Relaxed structures from a DFT study of IrH(PF3)3 adsorbed on Ir(111)

They can include metastable forms and reference structures, such as a clean host or a free molecule. Learned potentials proposed many of the starting structures, and made any amorphous part.

A slab (F9HIr151P3), relaxed in rev-vdW-DF2 with the first 100 atoms held:
164
Lattice="13.643 0 0 -6.8215 11.8152 0 0 0 30" pbc="T T F"
Ir 1.364 0.788 6
Ir 4.093 0.788 6
Ir 6.821 0.788 6
Ir 9.55 0.788 6
Ir 12.279 0.788 6
Ir 0 3.151 6
Ir 2.729 3.151 6
Ir 5.457 3.151 6
Ir 8.186 3.151 6
Ir 10.914 3.151 6
Ir -1.364 5.514 6
Ir 1.364 5.514 6
Ir 4.093 5.514 6
Ir 6.822 5.514 6
Ir 9.55 5.514 6
Ir -2.729 7.877 6
Ir 0 7.877 6
Ir 2.729 7.877 6
Ir 5.457 7.877 6
Ir 8.186 7.877 6
Ir -4.093 10.24 6
Ir -1.364 10.24 6
Ir 1.364 10.24 6
Ir 4.093 10.24 6
Ir 6.822 10.24 6
Ir 0 0 8.228
Ir 2.729 0 8.228
Ir 5.457 0 8.228
Ir 8.186 0 8.228
Ir 10.914 0 8.228
Ir -1.364 2.363 8.228
Ir 1.364 2.363 8.228
Ir 4.093 2.363 8.228
Ir 6.822 2.363 8.228
Ir 9.55 2.363 8.228
Ir -2.729 4.726 8.228
Ir 0 4.726 8.228
Ir 2.729 4.726 8.228
Ir 5.457 4.726 8.228
Ir 8.186 4.726 8.228
Ir -4.093 7.089 8.228
Ir -1.364 7.089 8.228
Ir 1.364 7.089 8.228
Ir 4.093 7.089 8.228
Ir 6.821 7.089 8.228
Ir -5.457 9.452 8.228
Ir -2.729 9.452 8.228
Ir 0 9.452 8.228
Ir 2.729 9.452 8.228
Ir 5.457 9.452 8.228
Ir 0 1.575 10.456
Ir 2.729 1.575 10.456
Ir 5.457 1.575 10.456
Ir 8.186 1.575 10.456
Ir 10.914 1.575 10.456
Ir -1.364 3.938 10.456
Ir 1.364 3.938 10.456
Ir 4.093 3.938 10.456
Ir 6.822 3.938 10.456
Ir 9.55 3.938 10.456
Ir -2.729 6.301 10.456
Ir 0 6.301 10.456
Ir 2.729 6.301 10.456
Ir 5.457 6.301 10.456
Ir 8.186 6.301 10.456
Ir -4.093 8.665 10.456
Ir -1.364 8.665 10.456
Ir 1.364 8.665 10.456
Ir 4.093 8.665 10.456
Ir 6.821 8.665 10.456
Ir -5.457 11.027 10.456
Ir -2.729 11.027 10.456
Ir 0 11.027 10.456
Ir 2.729 11.027 10.456
Ir 5.457 11.027 10.456
Ir 1.364 0.788 12.684
Ir 4.093 0.788 12.684
Ir 6.821 0.788 12.684
Ir 9.55 0.788 12.684
Ir 12.279 0.788 12.684
Ir 0 3.151 12.684
Ir 2.729 3.151 12.684
Ir 5.457 3.151 12.684
Ir 8.186 3.151 12.684
Ir 10.914 3.151 12.684
Ir -1.364 5.514 12.684
Ir 1.364 5.514 12.684
Ir 4.093 5.514 12.684
Ir 6.822 5.514 12.684
Ir 9.55 5.514 12.684
Ir -2.729 7.877 12.684
Ir 0 7.877 12.684
Ir 2.729 7.877 12.684
Ir 5.457 7.877 12.684
Ir 8.186 7.877 12.684
Ir -4.093 10.24 12.684
Ir -1.364 10.24 12.684
Ir 1.364 10.24 12.684
Ir 4.093 10.24 12.684
Ir 6.822 10.24 12.684
Ir -0.004 0.007 14.915
Ir 2.728 -0.001 14.9
Ir 8.191 0 14.901
Ir 10.917 0.012 14.921
Ir -1.352 2.367 14.911
Ir 1.358 2.358 14.916
Ir 4.092 2.362 14.902
Ir 6.828 2.361 14.905
Ir 9.564 2.354 14.922
Ir -2.721 4.716 14.913
Ir -0.004 4.719 14.915
Ir 2.723 4.721 14.904
Ir 5.459 4.723 14.898
Ir 8.192 4.721 14.901
Ir -4.089 7.085 14.904
Ir -1.363 7.084 14.901
Ir 1.365 7.085 14.902
Ir 4.094 7.087 14.899
Ir 6.824 7.087 14.898
Ir -2.727 9.45 14.902
Ir -5.457 9.453 14.904
Ir 0.002 9.45 14.902
Ir 2.732 9.454 14.905
Ir 5.458 9.456 14.902
Ir -1.363 11.814 14.902
Ir 2.738 1.569 17.081
Ir 5.454 1.574 17.088
Ir 8.164 1.571 17.084
Ir 4.098 3.938 17.085
Ir 6.816 3.94 17.086
Ir -1.37 3.969 17.147
Ir 1.387 3.951 17.08
Ir 9.524 3.956 17.075
Ir -2.731 6.308 17.086
Ir 0 6.314 17.085
Ir 2.732 6.304 17.085
Ir 5.457 6.3 17.084
Ir 8.18 6.304 17.086
Ir -4.093 8.664 17.088
Ir -1.366 8.665 17.086
Ir 1.362 8.661 17.088
Ir 4.091 8.657 17.087
Ir 6.823 8.656 17.086
Ir -5.451 11.02 17.085
Ir -2.728 11.024 17.086
Ir -0.003 11.025 17.086
Ir 2.715 11.007 17.087
Ir 5.459 10.992 17.077
Ir 0.024 1.553 17.151
Ir 10.901 1.566 17.172
H 10.847 1.524 18.855
Ir -1.207 2.458 19.383
F 1.985 2.944 20.199
F 0.746 5.021 20.207
P 0.521 3.478 20.328
F 9.435 3.493 20.321
F 5.077 11.138 20.31
P 12.744 0.608 20.608
P 10.97 3.624 20.609
F -2.547 5.187 20.662
F -6.288 11.789 20.672
F 0.438 3.422 21.904
F 12.476 0.702 22.155
F 10.935 3.354 22.158

A slab (F9HIr151P3), relaxed in rev-vdW-DF2 with the first 100 atoms held:
164
Lattice="13.643 0 0 -6.8215 11.8152 0 0 0 30" pbc="T T F"
Ir 1.364 0.788 6
Ir 4.093 0.788 6
Ir 6.821 0.788 6
Ir 9.55 0.788 6
Ir 12.279 0.788 6
Ir 0 3.151 6
Ir 2.729 3.151 6
Ir 5.457 3.151 6
Ir 8.186 3.151 6
Ir 10.914 3.151 6
Ir -1.364 5.514 6
Ir 1.364 5.514 6
Ir 4.093 5.514 6
Ir 6.822 5.514 6
Ir 9.55 5.514 6
Ir -2.729 7.877 6
Ir 0 7.877 6
Ir 2.729 7.877 6
Ir 5.457 7.877 6
Ir 8.186 7.877 6
Ir -4.093 10.24 6
Ir -1.364 10.24 6
Ir 1.364 10.24 6
Ir 4.093 10.24 6
Ir 6.822 10.24 6
Ir 0 0 8.228
Ir 2.729 0 8.228
Ir 5.457 0 8.228
Ir 8.186 0 8.228
Ir 10.914 0 8.228
Ir -1.364 2.363 8.228
Ir 1.364 2.363 8.228
Ir 4.093 2.363 8.228
Ir 6.822 2.363 8.228
Ir 9.55 2.363 8.228
Ir -2.729 4.726 8.228
Ir 0 4.726 8.228
Ir 2.729 4.726 8.228
Ir 5.457 4.726 8.228
Ir 8.186 4.726 8.228
Ir -4.093 7.089 8.228
Ir -1.364 7.089 8.228
Ir 1.364 7.089 8.228
Ir 4.093 7.089 8.228
Ir 6.821 7.089 8.228
Ir -5.457 9.452 8.228
Ir -2.729 9.452 8.228
Ir 0 9.452 8.228
Ir 2.729 9.452 8.228
Ir 5.457 9.452 8.228
Ir 0 1.575 10.456
Ir 2.729 1.575 10.456
Ir 5.457 1.575 10.456
Ir 8.186 1.575 10.456
Ir 10.914 1.575 10.456
Ir -1.364 3.938 10.456
Ir 1.364 3.938 10.456
Ir 4.093 3.938 10.456
Ir 6.822 3.938 10.456
Ir 9.55 3.938 10.456
Ir -2.729 6.301 10.456
Ir 0 6.301 10.456
Ir 2.729 6.301 10.456
Ir 5.457 6.301 10.456
Ir 8.186 6.301 10.456
Ir -4.093 8.665 10.456
Ir -1.364 8.665 10.456
Ir 1.364 8.665 10.456
Ir 4.093 8.665 10.456
Ir 6.821 8.665 10.456
Ir -5.457 11.027 10.456
Ir -2.729 11.027 10.456
Ir 0 11.027 10.456
Ir 2.729 11.027 10.456
Ir 5.457 11.027 10.456
Ir 1.364 0.788 12.684
Ir 4.093 0.788 12.684
Ir 6.821 0.788 12.684
Ir 9.55 0.788 12.684
Ir 12.279 0.788 12.684
Ir 0 3.151 12.684
Ir 2.729 3.151 12.684
Ir 5.457 3.151 12.684
Ir 8.186 3.151 12.684
Ir 10.914 3.151 12.684
Ir -1.364 5.514 12.684
Ir 1.364 5.514 12.684
Ir 4.093 5.514 12.684
Ir 6.822 5.514 12.684
Ir 9.55 5.514 12.684
Ir -2.729 7.877 12.684
Ir 0 7.877 12.684
Ir 2.729 7.877 12.684
Ir 5.457 7.877 12.684
Ir 8.186 7.877 12.684
Ir -4.093 10.24 12.684
Ir -1.364 10.24 12.684
Ir 1.364 10.24 12.684
Ir 4.093 10.24 12.684
Ir 6.822 10.24 12.684
Ir -0.003 0.01 14.881
Ir 5.464 0.012 14.881
Ir 8.187 0 14.9
Ir 1.384 2.348 14.919
Ir 4.079 2.348 14.919
Ir -1.36 2.363 14.905
Ir 6.821 2.363 14.906
Ir 9.552 2.364 14.897
Ir -2.729 4.733 14.905
Ir 0.005 4.718 14.906
Ir 2.732 4.715 14.903
Ir 5.457 4.719 14.907
Ir 8.191 4.733 14.905
Ir -4.091 7.114 14.932
Ir -1.365 7.089 14.902
Ir 1.367 7.084 14.899
Ir 4.096 7.084 14.9
Ir 6.827 7.088 14.902
Ir -5.452 9.459 14.925
Ir -2.732 9.46 14.924
Ir 0 9.451 14.901
Ir 2.731 9.45 14.898
Ir 5.462 9.451 14.901
Ir -4.091 11.809 14.915
Ir 4.097 11.814 14.9
Ir -0.017 1.575 17.073
Ir 5.479 1.577 17.075
Ir 8.194 1.576 17.086
Ir 10.908 1.576 17.086
Ir -1.368 3.939 17.086
Ir 1.368 3.938 17.084
Ir 4.092 3.939 17.087
Ir 6.825 3.94 17.088
Ir 9.552 3.934 17.087
Ir -2.72 6.293 17.09
Ir 0.006 6.293 17.088
Ir 2.729 6.299 17.084
Ir 5.454 6.293 17.089
Ir 8.177 6.293 17.092
Ir -1.339 8.643 17.083
Ir 6.791 8.64 17.084
Ir 1.374 8.661 17.083
Ir 4.085 8.661 17.084
Ir -5.531 11.022 17.098
Ir -2.652 11.027 17.098
Ir 0.01 11.028 17.074
Ir 2.73 11.026 17.084
Ir 5.451 11.029 17.076
Ir -4.091 8.671 17.187
Ir 2.725 1.549 17.283
H -4.085 8.965 18.87
Ir -4.089 10.869 19.288
P 2.729 1.351 19.783
F 4.006 2.292 19.949
F 1.448 2.286 19.95
F -1.585 9.116 20.407
F 7.059 9.105 20.409
P -5.801 10.448 20.634
P -2.371 10.457 20.63
F 6.629 11.442 20.674
F -1.161 11.455 20.661
F 2.731 1.115 21.408
F -5.56 10.311 22.176
F -2.606 10.327 22.174
